Relaxed point defects in Nb2O5 (C2/c)

Each is one defect in a periodic cell, named by the atoms that it adds and removes. Nearby atoms may have rearranged, and its site needn't be the most stable one. Unless it was free, the lattice is the bulk crystal's, which may come from another functional.

One interstitial Se atom (Nb20O50Se, charge -2), loosely relaxed in r2SCAN:
71
Lattice="6.3972 -7.3395 0.0292 -7.8236 -2.4465 5.3641 -4.9709 -7.3395 -5.4226" pbc="T T T"
O 1.015 -14.137 -4.119
Nb -0.809 -13.415 -4.141
Nb -3.596 -10.937 -4.024
Nb -3.603 -6.125 -4.036
O -1.805 -14.964 -3.379
O -1.651 -10.143 -3.436
O -3.991 -9.513 -2.874
O 2.109 -11.952 -2.815
O -0.753 -12.401 -2.631
O -7.412 -10.358 -2.488
O -0.731 -7.582 -2.517
O -6.003 -8.551 -2.279
O -3.216 -11.884 -2.027
O 3.159 -9.409 -1.98
O -3.307 -6.965 -1.994
Nb -7.823 -8.62 -1.469
Nb -1.498 -10.896 -1.355
Nb 2.03 -5.952 -1.419
Nb -4.212 -13.433 -1.327
O -6.003 -12.641 -1.319
Nb 2.079 -10.939 -1.279
O 0.31 -10.191 -1.343
Nb -1.512 -6.098 -1.335
Nb -4.387 -8.47 -1.242
O 0.23 -5.378 -1.085
O -8.866 -11.839 -0.723
O -2.477 -9.39 -0.671
O 3.898 -6.963 -0.718
Se -6.308 -6.739 -0.672
O -2.429 -4.49 -0.717
O -2.588 -14.363 -0.617
O -5.063 -14.932 -0.174
O -4.996 -10.05 -0.164
O 1.4 -7.553 -0.21
O 1.403 -2.688 -0.2
O -4.824 -4.904 0.004
O -7.813 -14.341 0.13
O -7.791 -9.509 0.138
O -1.481 -11.915 0.171
O -1.5 -7.07 0.221
O -1.421 -2.148 0.213
O -10.364 -10.106 0.648
O 2.424 -5.202 0.639
O -3.957 -12.592 0.713
O -3.935 -7.732 0.748
O -3.908 -2.664 0.667
O -6.762 -11.768 1.34
Nb -8.543 -11.025 1.306
O -0.344 -9.327 1.338
Nb 1.41 -8.507 1.33
Nb -8.375 -6.258 1.321
Nb -2.208 -3.765 1.303
Nb -4.955 -11.103 1.362
Nb -2.128 -8.605 1.403
O -0.398 -4.371 1.42
Nb -5.012 -6.205 1.456
O -3.191 -10.129 2.009
O -9.547 -7.679 1.982
O -3.146 -5.37 1.971
O -6.713 -7.059 2.099
O -5.724 -9.542 2.53
O 0.655 -7.01 2.516
O -5.671 -4.587 2.513
O -8.551 -5.134 2.772
O -2.081 -7.614 2.928
O -4.572 -6.956 3.4
O -4.75 -2.005 3.387
O -1.108 -10.236 4.014
Nb -2.803 -5.997 4.037
Nb -5.717 -3.575 4.047
Nb -2.908 -10.977 4.054

One interstitial Se atom (Nb20O50Se), loosely relaxed in r2SCAN:
71
Lattice="6.3972 -7.3395 0.0292 -7.8236 -2.4465 5.3641 -4.9709 -7.3395 -5.4226" pbc="T T T"
Nb -3.576 -11.031 -4.106
O -5.332 -6.881 -4.117
Nb -3.558 -6.109 -4.093
Nb -0.687 -13.477 -4.045
O -1.772 -14.996 -3.404
O -1.748 -10.191 -3.403
O 2.033 -11.931 -2.896
O -4.236 -9.527 -2.931
O -7.104 -10.012 -2.559
O -0.716 -12.505 -2.499
O -0.765 -7.609 -2.539
O -3.26 -11.857 -2.046
O 3.153 -9.417 -1.991
O -3.247 -6.962 -2.021
O -5.982 -7.747 -1.659
Nb -7.822 -8.381 -1.487
Nb -4.308 -13.38 -1.447
O -6.082 -12.622 -1.361
Nb -1.444 -10.964 -1.353
Nb 2.124 -10.94 -1.376
Nb -4.251 -8.497 -1.409
Nb -1.446 -6.045 -1.359
O 0.372 -5.374 -1.401
O 0.331 -10.219 -1.333
Nb 2.181 -6.054 -1.264
O -2.547 -14.238 -0.791
O -8.887 -11.909 -0.711
O -2.462 -9.42 -0.716
O -2.461 -4.504 -0.702
O 3.978 -6.969 -0.649
O -4.95 -5.161 -0.25
O -5.001 -14.936 -0.247
O -5.024 -10.001 -0.177
O 1.418 -7.605 -0.16
O 1.405 -2.714 -0.219
O -7.915 -9.696 -0.003
O -7.801 -14.373 0.194
O -1.481 -11.937 0.183
O -1.427 -7.044 0.168
O -1.398 -2.122 0.19
O -3.937 -7.676 0.643
O -3.991 -12.583 0.655
O -10.369 -10.133 0.665
O 2.46 -5.241 0.706
O -3.947 -2.788 0.672
Se -7.091 -8.203 0.94
Nb -8.59 -11.114 1.334
Nb -4.972 -11.044 1.331
O -0.387 -9.336 1.318
Nb -2.164 -8.584 1.328
Nb -8.622 -6.137 1.274
Nb -4.78 -6.022 1.336
O -0.369 -4.447 1.314
Nb -2.113 -3.616 1.317
O -6.766 -11.743 1.358
Nb 1.385 -8.617 1.354
O -6.651 -6.372 1.591
O -3.155 -10.143 1.982
O -9.725 -7.643 2.028
O -3.09 -5.213 2.014
O 0.634 -7.036 2.456
O -5.522 -4.431 2.472
O -5.6 -9.572 2.612
O -2.14 -7.602 2.87
O -8.625 -5.19 2.867
O -4.635 -6.967 3.375
O -4.67 -1.987 3.373
Nb -2.827 -10.959 4.008
O -1.064 -10.224 4.011
Nb -5.648 -3.559 4.04
Nb -2.855 -6.078 4.067

One interstitial Se atom (Nb20O50Se, charge +2), loosely relaxed in r2SCAN:
71
Lattice="6.3972 -7.3395 0.0292 -7.8236 -2.4465 5.3641 -4.9709 -7.3395 -5.4226" pbc="T T T"
Se -4.691 -8.42 -4.315
Nb -0.836 -13.404 -4.054
Nb -3.456 -6.116 -4.019
Nb -3.523 -11.183 -3.875
O 0.976 -13.92 -3.791
O -1.756 -15.017 -3.45
O -1.765 -10.099 -3.342
O 2.169 -11.9 -2.904
O -4.305 -9.396 -2.824
O -7.079 -9.977 -2.651
O -0.895 -12.457 -2.503
O -0.653 -7.606 -2.5
O 3.103 -9.395 -2.091
O -3.33 -11.801 -1.991
O -3.211 -7.002 -2.034
O -6.044 -12.679 -1.393
Nb 2.152 -10.963 -1.359
Nb -7.786 -8.518 -1.381
O -6.006 -7.725 -1.39
Nb 2.141 -6.085 -1.445
Nb -4.298 -13.485 -1.331
Nb -1.41 -10.892 -1.314
O 0.363 -10.217 -1.332
Nb -1.381 -6.077 -1.34
O 0.366 -5.312 -1.35
Nb -4.251 -8.371 -1.084
O -8.916 -11.896 -0.759
O -2.453 -14.329 -0.706
O 3.918 -6.944 -0.695
O -2.504 -4.593 -0.724
O -2.432 -9.368 -0.646
O -4.943 -10.068 -0.278
O -5.013 -15.02 -0.242
O 1.408 -7.611 -0.245
O -5.016 -5.163 -0.22
O -1.637 -2.284 -0.057
O -7.633 -9.528 0.093
O -7.876 -14.357 0.17
O -1.431 -11.941 0.183
O -1.404 -7.048 0.219
O 1.323 -2.433 0.155
O -10.028 -9.998 0.531
O 2.371 -5.202 0.633
O -3.959 -12.618 0.655
O -3.951 -7.647 0.737
O -4.002 -2.816 0.666
O -6.761 -11.82 1.227
Nb -5.018 -11.087 1.257
Nb -8.538 -11.026 1.326
Nb 1.453 -8.554 1.303
O -6.752 -6.898 1.317
Nb -8.522 -6.145 1.283
O -0.361 -4.346 1.31
Nb -2.206 -3.711 1.299
O -0.329 -9.342 1.441
Nb -2.068 -8.591 1.372
Nb -5.028 -6.056 1.364
O -3.169 -10.121 1.951
O -9.541 -7.695 1.987
O -3.191 -5.231 2.008
O -5.706 -9.501 2.387
O 0.719 -7.022 2.493
O -5.746 -4.59 2.531
O -8.509 -5.121 2.787
O -2.135 -7.615 2.92
O -4.629 -2.058 3.337
O -4.673 -6.964 3.356
Nb -2.946 -10.938 3.886
Nb -2.853 -6.083 4.032
Nb -5.596 -3.551 4.032
O -1.108 -10.28 4.246

One interstitial Se atom (Nb20O50Se, charge +4), loosely relaxed in r2SCAN:
71
Lattice="6.3972 -7.3395 0.0292 -7.8236 -2.4465 5.3641 -4.9709 -7.3395 -5.4226" pbc="T T T"
Nb -0.676 -13.383 -4.064
Nb -3.675 -11.05 -4.065
O -5.314 -6.852 -4.093
Nb -3.547 -6.176 -4.105
O -1.723 -15.012 -3.421
O -1.777 -10.202 -3.378
O 2.343 -11.959 -2.885
O -4.288 -9.51 -2.892
O -0.65 -7.581 -2.738
O -0.692 -12.505 -2.474
O -7.121 -10.08 -2.449
O -3.234 -11.858 -2.014
O 3.156 -9.394 -1.973
O -3.167 -6.985 -2.032
Nb -7.874 -8.356 -1.61
O 0.344 -5.476 -1.465
Nb -4.268 -13.412 -1.414
O -6.053 -12.672 -1.397
Nb -1.432 -10.915 -1.391
Nb 2.128 -10.945 -1.357
O 0.353 -10.218 -1.446
Nb -4.281 -8.525 -1.357
O -6.074 -7.787 -1.364
Nb -1.56 -6.09 -1.208
Nb 2.202 -6.022 -1.191
O -8.835 -11.851 -0.817
O -2.426 -14.251 -0.732
O -2.455 -9.384 -0.717
O -2.431 -4.512 -0.662
O 3.946 -6.95 -0.64
O -4.935 -14.953 -0.223
O -4.981 -10.028 -0.175
O 1.399 -7.636 -0.193
O -4.946 -5.148 -0.25
O 1.434 -2.713 -0.166
O -7.858 -14.309 0.178
O -1.349 -11.771 0.247
O -7.841 -9.432 0.189
O -1.401 -7.059 0.277
O -1.426 -2.123 0.277
O -10.334 -10.176 0.611
O -3.98 -12.58 0.674
O -3.956 -7.683 0.675
O 2.417 -5.248 0.733
O -3.954 -2.807 0.663
Nb -8.656 -11.345 1.051
O -6.813 -6.751 1.179
O -6.804 -11.749 1.288
O -0.402 -9.37 1.314
Nb -2.191 -8.677 1.342
Nb 1.352 -8.618 1.325
Nb -4.961 -6.104 1.303
Nb -8.579 -5.82 1.26
O -0.428 -4.47 1.3
Nb -5.013 -11.024 1.358
Nb -2.197 -3.649 1.4
Se -7.617 -8.678 1.776
O -9.27 -7.745 1.842
O -3.191 -10.176 2.006
O -3.185 -5.255 2.004
O -5.691 -9.493 2.527
O 0.707 -7.066 2.486
O -5.728 -4.608 2.46
O -2.132 -7.673 2.903
O -8.543 -5.177 2.944
O -4.696 -6.97 3.36
O -4.676 -2.069 3.359
Nb -2.797 -6.153 3.928
O -1.117 -10.208 4.026
Nb -5.757 -3.593 3.973
Nb -2.887 -10.977 4.113

One interstitial Se atom (Nb20O50Se, charge +6), loosely relaxed in r2SCAN:
71
Lattice="6.3972 -7.3395 0.0292 -7.8236 -2.4465 5.3641 -4.9709 -7.3395 -5.4226" pbc="T T T"
Nb -0.75 -13.621 -4.152
O -5.355 -6.88 -4.087
Nb -3.552 -6.163 -4.07
Nb -3.59 -11.132 -4.026
O -1.73 -15.093 -3.417
O -1.693 -10.217 -3.408
O 2.15 -11.958 -2.891
O -4.23 -9.519 -2.852
O -6.965 -10.105 -2.521
O -0.761 -7.695 -2.43
O -0.582 -12.668 -2.282
O -3.176 -11.854 -2.031
O 3.154 -9.433 -2.021
O -3.265 -6.981 -2.012
Nb -1.486 -10.671 -1.502
Nb -7.965 -8.85 -1.498
Nb -4.243 -13.385 -1.389
Nb 2.17 -10.935 -1.381
Nb -4.283 -8.511 -1.352
O -6.162 -7.618 -1.39
O 0.289 -5.332 -1.403
O -5.99 -12.663 -1.315
O 0.334 -10.245 -1.332
Nb -1.476 -6.146 -1.297
Nb 2.005 -6.131 -1.286
O -2.082 -14.231 -0.772
O -8.866 -11.865 -0.732
Se -6.782 -6.066 -0.73
O -2.496 -9.347 -0.631
O 3.938 -6.946 -0.625
O -2.572 -4.586 -0.647
O -5.206 -5.4 -0.354
O -4.709 -14.94 -0.194
O -5.036 -9.992 -0.206
O 1.367 -7.655 -0.202
O 1.38 -2.778 -0.155
O -1.3 -12.03 0.014
O -7.832 -9.466 0.213
O -1.47 -2.151 0.159
O -7.818 -14.358 0.309
O -1.446 -7.039 0.283
O -3.859 -12.546 0.684
O -10.364 -10.179 0.681
O -3.984 -7.672 0.71
O 2.437 -5.285 0.735
O -4.02 -2.863 0.692
O -6.773 -6.723 0.997
Nb -2.104 -3.638 1.219
O -6.772 -11.769 1.3
Nb -8.542 -10.978 1.312
Nb -5.032 -10.988 1.333
Nb 1.335 -8.657 1.344
O -0.391 -4.493 1.317
O -0.43 -9.347 1.364
Nb -2.173 -8.545 1.445
Nb -8.725 -6.134 1.458
Nb -4.773 -6.162 1.639
O -3.185 -10.139 2.04
O -9.56 -7.723 2.038
O -3.168 -5.218 2.007
O -5.715 -9.499 2.501
O 0.754 -7.077 2.535
O -5.765 -4.59 2.465
O -8.474 -5.169 2.946
O -2.202 -7.582 2.997
O -4.741 -6.968 3.402
O -4.722 -2.115 3.385
Nb -2.84 -10.892 3.99
O -1.091 -10.183 4.106
Nb -5.779 -3.764 4.096
Nb -2.785 -6.058 4.198

One interstitial Se atom (Nb20O50Se, charge -1, atomic moments summing to 0.9 μB), loosely relaxed in r2SCAN:
71
Lattice="6.3972 -7.3395 0.0292 -7.8236 -2.4465 5.3641 -4.9709 -7.3395 -5.4226" pbc="T T T"
Nb -3.585 -11.101 -4.122
O -5.366 -6.931 -4.074
Nb -3.594 -6.228 -4.134
Nb -0.739 -13.496 -4.045
O -1.727 -10.182 -3.466
O -1.714 -15.049 -3.35
O -4.269 -9.518 -2.983
O 2.162 -11.977 -2.92
O -0.698 -12.526 -2.465
O -7.098 -10.094 -2.54
O -0.763 -7.663 -2.52
O -3.249 -6.956 -2.065
O -3.259 -11.847 -2.049
O 3.197 -9.427 -2.025
Nb -1.37 -10.886 -1.556
Nb -4.204 -8.516 -1.458
Nb -1.342 -6.015 -1.454
Nb -4.264 -13.369 -1.352
O -6.051 -12.651 -1.385
Nb 2.171 -11.012 -1.377
O 0.387 -10.209 -1.386
Nb -7.795 -8.512 -1.409
O -6.033 -7.815 -1.396
Nb 2.237 -6.207 -1.447
O 0.46 -5.401 -1.339
O -2.419 -9.342 -0.876
O -2.463 -4.544 -0.75
O -2.441 -14.335 -0.739
O -8.861 -11.88 -0.746
O 3.938 -7.048 -0.503
O -4.995 -15.042 -0.272
O -4.931 -10.033 -0.211
O 1.49 -7.63 -0.214
O -5.024 -5.141 -0.24
O 1.424 -2.771 -0.23
O -7.835 -9.526 0.136
O -1.388 -6.946 0.133
O -7.82 -14.399 0.164
O -1.486 -11.889 0.201
O -1.397 -2.201 0.19
O -10.363 -10.206 0.619
O -3.945 -7.601 0.577
O -3.932 -2.822 0.647
O -4.021 -12.774 0.654
O 2.461 -5.271 0.709
O -0.326 -9.113 1.248
O -6.781 -6.912 1.23
O -6.733 -11.84 1.254
Nb -8.471 -11.057 1.276
Nb -2.18 -8.318 1.289
Nb -8.626 -6.311 1.3
Nb -5.041 -6.109 1.313
O -0.391 -4.476 1.299
Nb -2.178 -3.717 1.339
Nb -4.961 -10.947 1.354
Se -2.393 -10.756 1.434
Nb 1.444 -8.579 1.357
O -9.562 -7.873 1.893
O -3.192 -5.26 1.979
O -6.069 -9.573 2.409
O -3.671 -9.544 2.428
O 0.763 -7.046 2.536
O -5.742 -4.62 2.469
O -1.995 -7.543 2.928
O -8.563 -5.548 2.966
O -4.624 -7.032 3.319
O -4.655 -2.115 3.347
Nb -2.847 -6.081 4.045
Nb -5.682 -3.624 4.034
Nb -2.879 -11.007 4.05
O -1.078 -10.282 4.065

One interstitial Se atom (Nb20O50Se, charge +1, atomic moments summing to 0.8 μB), loosely relaxed in r2SCAN:
71
Lattice="6.3972 -7.3395 0.0292 -7.8236 -2.4465 5.3641 -4.9709 -7.3395 -5.4226" pbc="T T T"
Nb -3.6 -11.043 -4.088
O -5.32 -6.871 -4.084
Nb -3.545 -6.119 -4.105
Nb -0.681 -13.452 -4.029
O -1.767 -14.987 -3.402
O -1.768 -10.207 -3.386
O 2.137 -11.921 -2.906
O -4.263 -9.517 -2.919
O -7.099 -9.988 -2.589
O -0.758 -7.625 -2.559
O -0.709 -12.496 -2.479
O -3.259 -11.846 -2.031
O 3.18 -9.404 -1.982
O -3.236 -6.952 -2.04
O -6.013 -7.755 -1.553
Nb -7.877 -8.378 -1.509
Nb -4.316 -13.372 -1.45
O -6.084 -12.611 -1.359
Nb 2.136 -10.93 -1.375
O 0.339 -10.211 -1.366
Nb -4.254 -8.485 -1.409
Nb -1.447 -6.058 -1.361
O 0.366 -5.367 -1.415
Nb -1.439 -10.942 -1.349
Nb 2.168 -6.018 -1.255
O -2.54 -14.224 -0.785
O -8.918 -11.939 -0.714
O -2.479 -9.411 -0.709
O -2.45 -4.512 -0.725
O 3.979 -6.94 -0.626
O -4.962 -5.139 -0.254
O -4.992 -14.925 -0.245
O -5.028 -9.983 -0.155
O 1.42 -7.595 -0.166
O 1.382 -2.706 -0.191
O -7.881 -9.796 -0.068
O -7.791 -14.363 0.212
O -1.428 -11.917 0.193
O -1.438 -7.046 0.165
O -1.391 -2.13 0.173
O -3.974 -12.554 0.659
O -10.337 -10.128 0.653
O -3.968 -7.657 0.664
O 2.456 -5.233 0.716
O -3.948 -2.784 0.657
Se -7.115 -8.392 0.906
Nb -8.6 -11.163 1.335
O -0.393 -9.331 1.307
Nb -2.166 -8.579 1.336
Nb 1.379 -8.609 1.341
Nb -8.629 -6.043 1.282
Nb -4.8 -6.003 1.333
O -0.381 -4.465 1.325
Nb -2.12 -3.614 1.313
O -6.76 -11.75 1.368
Nb -4.976 -11.028 1.351
O -6.67 -6.553 1.531
O -9.589 -7.663 1.948
O -3.152 -10.131 1.994
O -3.116 -5.2 2.018
O 0.642 -7.035 2.458
O -5.611 -4.479 2.467
O -5.584 -9.548 2.621
O -8.59 -5.145 2.845
O -2.135 -7.594 2.875
O -4.635 -6.957 3.381
O -4.682 -2.016 3.36
Nb -2.85 -10.902 4.039
O -1.068 -10.208 4.032
Nb -5.672 -3.588 4.037
Nb -2.853 -6.083 4.069

One interstitial Se atom (Nb20O50Se, charge +3, atomic moments summing to 0.8 μB), loosely relaxed in r2SCAN:
71
Lattice="6.3972 -7.3395 0.0292 -7.8236 -2.4465 5.3641 -4.9709 -7.3395 -5.4226" pbc="T T T"
Se -4.662 -8.665 -4.398
Nb -0.75 -13.436 -4.045
Nb -3.451 -6.01 -4
Nb -3.503 -11.311 -3.841
O -5.359 -6.619 -3.846
O -1.734 -15.019 -3.434
O -1.797 -10.123 -3.353
O 2.155 -11.851 -2.905
O -4.31 -9.462 -2.86
O -7.103 -10.003 -2.612
O -0.856 -12.442 -2.516
O -0.691 -7.595 -2.504
O 3.127 -9.384 -2.057
O -3.312 -11.821 -1.963
O -3.226 -6.985 -2.035
O -6.055 -12.679 -1.382
Nb -7.795 -8.504 -1.377
O -6.006 -7.749 -1.382
Nb 2.146 -6.081 -1.45
O 0.371 -5.314 -1.353
Nb -4.309 -13.485 -1.33
Nb -1.391 -10.883 -1.329
Nb 2.152 -10.934 -1.326
O 0.37 -10.181 -1.318
Nb -1.384 -6.054 -1.337
Nb -4.236 -8.362 -1.1
O -2.463 -14.32 -0.711
O -8.944 -11.885 -0.746
O -2.437 -9.37 -0.66
O 3.942 -6.929 -0.703
O -2.471 -4.537 -0.715
O -5.028 -15.008 -0.258
O -4.966 -10.071 -0.292
O 1.422 -7.612 -0.26
O -4.992 -5.153 -0.224
O -1.538 -2.187 0.045
O -7.769 -9.519 0.117
O 1.288 -2.541 0.131
O -7.872 -14.349 0.172
O -1.418 -11.917 0.187
O -1.413 -7.032 0.216
O -10.209 -10.044 0.598
O 2.404 -5.265 0.628
O -3.963 -12.609 0.658
O -3.957 -7.656 0.711
O -3.964 -2.793 0.662
Nb -5.028 -11.07 1.244
O -6.787 -11.785 1.25
Nb -8.572 -11.033 1.336
Nb 1.469 -8.524 1.301
O -6.757 -6.894 1.296
Nb -8.512 -6.098 1.274
O -0.361 -4.38 1.333
Nb -2.208 -3.718 1.323
O -0.313 -9.316 1.436
Nb -2.053 -8.578 1.36
Nb -5.035 -6.062 1.356
O -3.16 -10.119 1.947
O -9.548 -7.667 1.987
O -3.196 -5.231 2.009
O -5.692 -9.495 2.381
O 0.732 -6.984 2.47
O -5.756 -4.587 2.497
O -8.514 -5.133 2.811
O -2.14 -7.61 2.913
O -4.68 -6.954 3.348
O -4.648 -2.041 3.339
Nb -2.945 -10.904 3.862
Nb -2.862 -6.085 4.033
Nb -5.581 -3.549 3.993
O -7.491 -2.978 4.193

One interstitial Se atom (Nb20O50Se, charge +5, atomic moments summing to 0.9 μB), loosely relaxed in r2SCAN:
71
Lattice="6.3972 -7.3395 0.0292 -7.8236 -2.4465 5.3641 -4.9709 -7.3395 -5.4226" pbc="T T T"
Nb -0.749 -13.6 -4.14
O -5.359 -6.888 -4.083
Nb -3.562 -6.168 -4.068
Nb -3.599 -11.126 -4.04
O -1.739 -15.078 -3.417
O -1.708 -10.199 -3.42
O 2.147 -11.96 -2.876
O -4.236 -9.535 -2.87
O -7.01 -10.124 -2.523
O -0.603 -12.594 -2.365
O -0.758 -7.689 -2.439
O -3.183 -11.856 -2.035
O 3.159 -9.422 -2.009
O -3.269 -6.984 -2.006
Nb -1.489 -10.671 -1.508
Nb -7.957 -8.809 -1.47
Nb -4.227 -13.399 -1.384
Nb 2.173 -10.931 -1.37
Nb -4.292 -8.521 -1.368
O -6.131 -7.73 -1.436
O 0.298 -5.338 -1.395
O -5.985 -12.672 -1.32
O 0.337 -10.241 -1.337
Nb -1.473 -6.142 -1.298
Nb 2.027 -6.122 -1.292
O -2.193 -14.268 -0.753
O -8.859 -11.862 -0.724
Se -6.76 -6.012 -0.741
O -2.547 -4.574 -0.663
O -2.486 -9.348 -0.633
O 3.933 -6.949 -0.634
O -5.142 -5.328 -0.306
O -4.784 -14.943 -0.19
O -5.005 -10.026 -0.208
O 1.373 -7.65 -0.201
O 1.382 -2.769 -0.16
O -1.324 -11.984 0.027
O -7.815 -9.472 0.219
O -1.465 -2.154 0.179
O -7.811 -14.366 0.277
O -1.456 -7.043 0.273
O -3.867 -12.559 0.692
O -10.356 -10.166 0.679
O -3.994 -7.688 0.712
O 2.437 -5.281 0.728
O -4.008 -2.853 0.688
O -6.759 -6.719 1.088
O -6.764 -11.772 1.316
Nb -8.533 -10.991 1.311
Nb -5.014 -10.995 1.339
Nb 1.35 -8.645 1.345
O -0.395 -4.501 1.312
Nb -2.124 -3.67 1.25
O -0.417 -9.344 1.364
Nb -2.169 -8.565 1.441
Nb -8.711 -6.147 1.447
Nb -4.814 -6.191 1.62
O -3.181 -10.142 2.039
O -9.564 -7.726 2.032
O -3.18 -5.228 2.006
O -5.708 -9.491 2.494
O 0.741 -7.077 2.532
O -5.752 -4.593 2.485
O -8.493 -5.167 2.936
O -2.185 -7.584 2.977
O -4.712 -6.97 3.422
O -4.714 -2.112 3.382
Nb -2.844 -10.911 4.024
O -1.089 -10.187 4.104
Nb -5.767 -3.738 4.092
Nb -2.787 -6.054 4.174
